Relaxed structures: P63mc CdS(10-10) on Pm-3m Na3OCl(110)

5 cells of CdS(10-10) on 5 of Na3OCl(110), with [1-21-3] along [1-11]; the film is strained by +2.5% and −3.3% in the plane and +0.5% along its normal. The learned potential PET-MAD placed the film on the substrate, for up to three pairs of terminations. DFT then relaxed up to 6 Å on each side of the interface, with the rest of the substrate held and the rest of the film rigid, and the same atoms of each slab alone.

The interface (60 Cd, 30 Cl, 90 Na, 30 O and 60 S atoms), relaxed in r2SCAN+rVV10:
270
Lattice="4.4327 6.2688 0 -13.2981 12.5376 0 0 0 53.76" pbc="T T F"
Na -6.645 8.219 7.447
Na -2.212 8.219 7.447
Na 2.221 8.219 7.447
Na -11.078 14.487 7.447
Na -6.645 14.487 7.447
Na -4.428 5.987 8.293
Na 0.005 5.987 8.293
Na -8.861 12.255 8.293
Na -4.428 12.255 8.293
Na -8.861 18.524 8.293
Cl 0.003 3.15 8.488
O -6.646 6.33 8.463
O -2.213 6.33 8.463
O 2.22 6.33 8.463
Cl -8.862 9.419 8.488
Cl -4.43 9.419 8.488
Cl 0.003 9.419 8.488
O -11.078 12.598 8.463
O -6.646 12.598 8.463
Cl -8.862 15.688 8.488
Na -2.213 4.523 9.813
Na 2.22 4.523 9.813
Na -11.078 10.792 9.813
Na -6.646 10.792 9.813
Na -2.213 10.792 9.813
Na -6.651 7.558 10.297
Na -2.218 7.558 10.297
Na 2.214 7.558 10.297
Na -11.084 13.827 10.297
Na -6.651 13.827 10.297
O -2.215 3.116 11.572
Na 0.003 3.158 11.577
Na -8.863 9.427 11.577
O -6.647 9.385 11.572
Na -4.43 9.427 11.577
O -2.215 9.385 11.572
Na 0.003 9.427 11.577
O -11.08 15.654 11.572
Na -8.863 15.696 11.577
O -6.647 15.654 11.572
Cl -4.435 6.247 11.67
Cl -0.003 6.247 11.67
Cl -8.868 12.516 11.67
Cl -4.435 12.516 11.67
Cl -8.868 18.785 11.67
Na -2.216 4.702 13.169
Na 2.216 4.702 13.169
Na -6.649 7.836 13.169
Na -2.216 7.836 13.169
Na 2.216 7.836 13.169
Na -11.082 10.97 13.169
Na -6.649 10.97 13.169
Na -2.216 10.97 13.169
Na -11.082 14.105 13.169
Na -6.649 14.105 13.169
Na 0 0 14.736
Cl 0 3.134 14.736
O -6.649 6.269 14.736
Na -4.433 6.269 14.736
O -2.216 6.269 14.736
Na 0 6.269 14.736
O 2.216 6.269 14.736
Cl -8.865 9.403 14.736
Cl -4.433 9.403 14.736
Cl 0 9.403 14.736
O -11.082 12.538 14.736
Na -8.865 12.538 14.736
O -6.649 12.538 14.736
Na -4.433 12.538 14.736
Cl -8.865 15.672 14.736
Na -2.216 4.702 16.304
Na 2.216 4.702 16.304
Na -6.649 7.836 16.304
Na -2.216 7.836 16.304
Na 2.216 7.836 16.304
Na -11.082 10.97 16.304
Na -6.649 10.97 16.304
Na -2.216 10.97 16.304
Na -11.082 14.105 16.304
Na -6.649 14.105 16.304
Cl 0 0 17.871
O -2.216 3.134 17.871
Na 0 3.134 17.871
O 2.216 3.134 17.871
Cl -4.433 6.269 17.871
Cl 0 6.269 17.871
Na -8.865 9.403 17.871
O -6.649 9.403 17.871
Na -4.433 9.403 17.871
O -2.216 9.403 17.871
Na 0 9.403 17.871
Cl -8.865 12.538 17.871
Cl -4.433 12.538 17.871
Na -8.865 15.672 17.871
O -6.649 15.672 17.871
Na -2.216 4.702 19.438
Na 2.216 4.702 19.438
Na -6.649 7.836 19.438
Na -2.216 7.836 19.438
Na 2.216 7.836 19.438
Na -11.082 10.97 19.438
Na -6.649 10.97 19.438
Na -2.216 10.97 19.438
Na -11.082 14.105 19.438
Na -6.649 14.105 19.438
Cl 0.119 3.046 20.948
Na -0.032 6.448 20.914
Cl -4.387 9.416 20.887
Na -4.411 12.545 20.919
O -2.206 6.237 21.018
O 2.174 6.266 20.961
Cl -0.113 9.344 21.048
Cl -8.952 9.36 21.002
O -6.608 12.572 21.025
Na -4.428 6.186 21.067
O -11.102 12.494 21.09
O -2.23 12.494 21.073
Na -8.852 12.702 21.097
Cl -8.976 15.639 21.089
Na -8.897 18.668 21.059
Na 1.917 4.62 22.338
Na -6.671 10.747 22.261
Na -1.999 4.493 22.462
Na -2.342 10.721 22.509
Na -10.92 10.77 22.508
Na 2.206 7.681 22.655
Na -11.25 14.052 22.692
Na -2.245 7.615 22.826
Na -6.583 7.734 22.753
Na -6.399 13.966 22.813
Cl -4.312 6.147 23.852
Cl -8.684 12.77 23.85
Cl -9.339 18.017 23.931
Cl -0.06 6.08 23.985
O -6.504 9.565 24.014
O -2.175 3.043 24.098
Na 0.119 8.979 24.406
Cl -4.263 12.752 24.444
O -2.264 9.323 24.55
Na -8.572 9.361 24.648
Na -8.637 15.396 24.589
O -6.437 16.083 24.607
Na -4.583 8.89 24.717
O -11.658 14.597 24.874
Na -11.145 12.197 24.991
Na -0.652 1.852 25.08
Na -6.524 11.437 25.155
Na 1.732 4.316 25.262
Na -1.855 11.488 25.324
Na -2.324 4.805 25.372
Cd -2.135 8.862 26.636
Cd -6.279 16.089 26.747
S 2.177 6.385 27.045
S -5.936 7.451 26.979
Cd -11.446 14.362 26.993
S 0.14 10.014 27.057
S -8.225 10.882 27.153
S -9.104 15.231 27.249
Cd -3.796 12.92 27.375
Cd 0.007 5.647 27.825
S -3.839 10.468 27.992
S -11.628 12.028 28.022
S -0.155 3.172 28.084
S -2.126 6.825 28.133
Cd 1.841 8.623 28.201
Cd -6.301 9.671 28.161
Cd -8.176 13.092 28.234
S -5.764 14.083 28.231
Cd -4.551 5.875 28.331
Cd -9.55 17.451 28.356
Cd -3.229 10.85 30.459
Cd -11.108 12.133 30.52
Cd -4.908 14.678 30.546
Cd 0.437 3.356 30.581
S 2.791 4.312 30.614
Cd -1.359 7.183 30.589
S 1.033 8.059 30.555
S -6.958 9.299 30.596
S -5.275 5.506 30.683
S -8.772 13.055 30.688
S 0.577 1.158 31.772
Cd -3.571 4.013 31.769
S -1.196 4.919 31.772
Cd 2.635 6.521 31.769
Cd -5.344 7.774 31.769
S -2.969 8.68 31.772
Cd -7.117 11.536 31.769
S -4.742 12.441 31.772
Cd -8.89 15.297 31.769
S -6.515 16.203 31.772
Cd -0.468 5.267 34.175
S 1.907 6.173 34.171
S -6.072 7.427 34.171
Cd -2.241 9.028 34.175
S 0.134 9.935 34.171
Cd -10.219 10.282 34.175
S -7.845 11.188 34.171
Cd -4.014 12.789 34.175
Cd -11.993 14.043 34.175
S -9.618 14.95 34.171
S -0.31 3.038 35.383
Cd -4.457 5.894 35.379
S -2.083 6.8 35.383
Cd 1.749 8.401 35.379
Cd -6.23 9.655 35.379
S -3.856 10.561 35.383
S -11.835 11.815 35.383
Cd -8.003 13.416 35.379
S -5.629 14.322 35.383
Cd -9.777 17.177 35.379
Cd 0.419 3.386 37.786
S 2.794 4.293 37.782
S -5.185 5.546 37.782
Cd -1.354 7.147 37.786
S 1.02 8.054 37.782
S -6.958 9.308 37.782
Cd -3.127 10.909 37.786
Cd -11.106 12.162 37.786
S -8.732 13.069 37.782
Cd -4.9 14.67 37.786
S 0.577 1.158 38.993
Cd -3.571 4.013 38.99
S -1.196 4.919 38.993
Cd 2.635 6.521 38.99
Cd -5.344 7.774 38.99
S -2.969 8.68 38.993
Cd -7.117 11.536 38.99
S -4.742 12.441 38.993
Cd -8.89 15.297 38.99
S -6.515 16.203 38.993
Cd -0.468 5.267 41.397
S 1.907 6.173 41.393
S -6.072 7.427 41.393
Cd -2.241 9.028 41.397
S 0.134 9.935 41.393
Cd -10.219 10.282 41.397
S -7.845 11.188 41.393
Cd -4.014 12.789 41.397
Cd -11.993 14.043 41.397
S -9.618 14.95 41.393
Cd -4.406 5.913 42.524
Cd 1.8 8.421 42.524
Cd -6.179 9.675 42.524
Cd -7.952 13.436 42.524
Cd -9.725 17.197 42.524
S -0.267 3.063 42.636
S -2.04 6.824 42.636
S -3.813 10.585 42.636
S -11.792 11.839 42.636
S -5.586 14.347 42.636
S 2.854 4.306 44.945
S -5.125 5.56 44.945
S 1.081 8.067 44.945
S -6.898 9.321 44.945
S -8.671 13.082 44.945
Cd 0.425 3.424 45.108
Cd -1.348 7.185 45.108
Cd -3.121 10.946 45.108
Cd -11.1 12.2 45.108
Cd -4.894 14.707 45.108
Cd -3.147 4.196 45.6
Cd 3.058 6.704 45.6
Cd -4.921 7.957 45.6
Cd -6.694 11.719 45.6
Cd -8.467 15.48 45.6
S 0.75 1.272 46.36
S -1.023 5.033 46.36
S -2.797 8.794 46.36
S -4.57 12.556 46.36
S -6.343 16.317 46.36

The strained slab of P63mc CdS(10-10) alone (60 Cd and 60 S atoms), relaxed in r2SCAN+rVV10:
120
Lattice="4.4327 6.2688 0 -13.2981 12.5376 0 0 0 33.6" pbc="T T F"
S 2.023 6.254 7.022
S -5.955 7.509 7.02
S 0.249 10.016 7.022
S -7.729 11.268 7.021
S -9.502 15.028 7.022
Cd -0.098 5.42 7.79
Cd -1.872 9.181 7.79
Cd -9.851 10.435 7.789
Cd -3.645 12.945 7.788
Cd -11.624 14.196 7.79
Cd -4.5 5.904 8.269
Cd 1.705 8.41 8.27
Cd -6.274 9.664 8.269
Cd -8.046 13.422 8.27
Cd -9.819 17.185 8.269
S -0.302 3.026 8.442
S -2.074 6.786 8.441
S -3.848 10.548 8.441
S -11.826 11.8 8.441
S -5.621 14.308 8.442
S 2.791 4.283 10.749
S -5.188 5.538 10.749
S 1.018 8.045 10.751
S -6.961 9.299 10.751
S -8.734 13.06 10.75
Cd 0.426 3.371 10.863
Cd -1.346 7.132 10.863
Cd -3.12 10.894 10.862
Cd -11.098 12.148 10.863
Cd -4.893 14.655 10.863
S 0.53 1.124 11.992
Cd -3.617 3.979 11.989
S -1.243 4.885 11.992
Cd 2.588 6.486 11.989
Cd -5.39 7.74 11.989
S -3.016 8.646 11.992
Cd -7.164 11.501 11.989
S -4.789 12.407 11.992
Cd -8.937 15.263 11.989
S -6.562 16.169 11.992
Cd -0.514 5.233 14.395
S 1.861 6.139 14.391
S -6.118 7.393 14.391
Cd -2.287 8.994 14.395
S 0.087 9.901 14.391
Cd -10.266 10.248 14.395
S -7.892 11.154 14.391
Cd -4.06 12.755 14.395
Cd -12.039 14.009 14.395
S -9.665 14.916 14.391
S -0.356 3.004 15.603
Cd -4.504 5.859 15.599
S -2.129 6.766 15.603
Cd 1.702 8.367 15.599
Cd -6.277 9.621 15.599
S -3.902 10.527 15.603
S -11.881 11.781 15.603
Cd -8.05 13.382 15.599
S -5.676 14.288 15.603
Cd -9.823 17.143 15.599
Cd 0.372 3.352 18.006
S 2.747 4.259 18.002
S -5.232 5.512 18.002
Cd -1.401 7.113 18.006
S 0.974 8.02 18.002
S -7.005 9.274 18.002
Cd -3.174 10.874 18.006
Cd -11.153 12.128 18.006
S -8.778 13.035 18.002
Cd -4.947 14.636 18.006
S 0.53 1.124 19.213
Cd -3.617 3.979 19.21
S -1.243 4.885 19.213
Cd 2.588 6.486 19.21
Cd -5.39 7.74 19.21
S -3.016 8.646 19.213
Cd -7.164 11.501 19.21
S -4.789 12.407 19.213
Cd -8.937 15.263 19.21
S -6.562 16.169 19.213
Cd -0.514 5.233 21.616
S 1.861 6.139 21.613
S -6.118 7.393 21.613
Cd -2.287 8.994 21.616
S 0.087 9.901 21.613
Cd -10.266 10.248 21.616
S -7.892 11.154 21.613
Cd -4.06 12.755 21.616
Cd -12.039 14.009 21.616
S -9.665 14.916 21.613
Cd -4.452 5.879 22.744
Cd 1.754 8.387 22.744
Cd -6.225 9.64 22.744
Cd -7.998 13.402 22.744
Cd -9.772 17.163 22.744
S -0.314 3.029 22.856
S -2.087 6.79 22.856
S -3.86 10.551 22.856
S -11.839 11.805 22.856
S -5.633 14.313 22.856
S 2.808 4.272 25.165
S -5.171 5.526 25.165
S 1.035 8.033 25.165
S -6.944 9.287 25.165
S -8.717 13.048 25.165
Cd 0.378 3.39 25.328
Cd -1.395 7.151 25.328
Cd -3.168 10.912 25.328
Cd -11.147 12.166 25.328
Cd -4.941 14.673 25.328
Cd -3.194 4.162 25.82
Cd 3.012 6.67 25.82
Cd -4.967 7.923 25.82
Cd -6.74 11.685 25.82
Cd -8.513 15.446 25.82
S 0.703 1.238 26.58
S -1.07 4.999 26.58
S -2.843 8.76 26.58
S -4.616 12.522 26.58
S -6.389 16.283 26.58
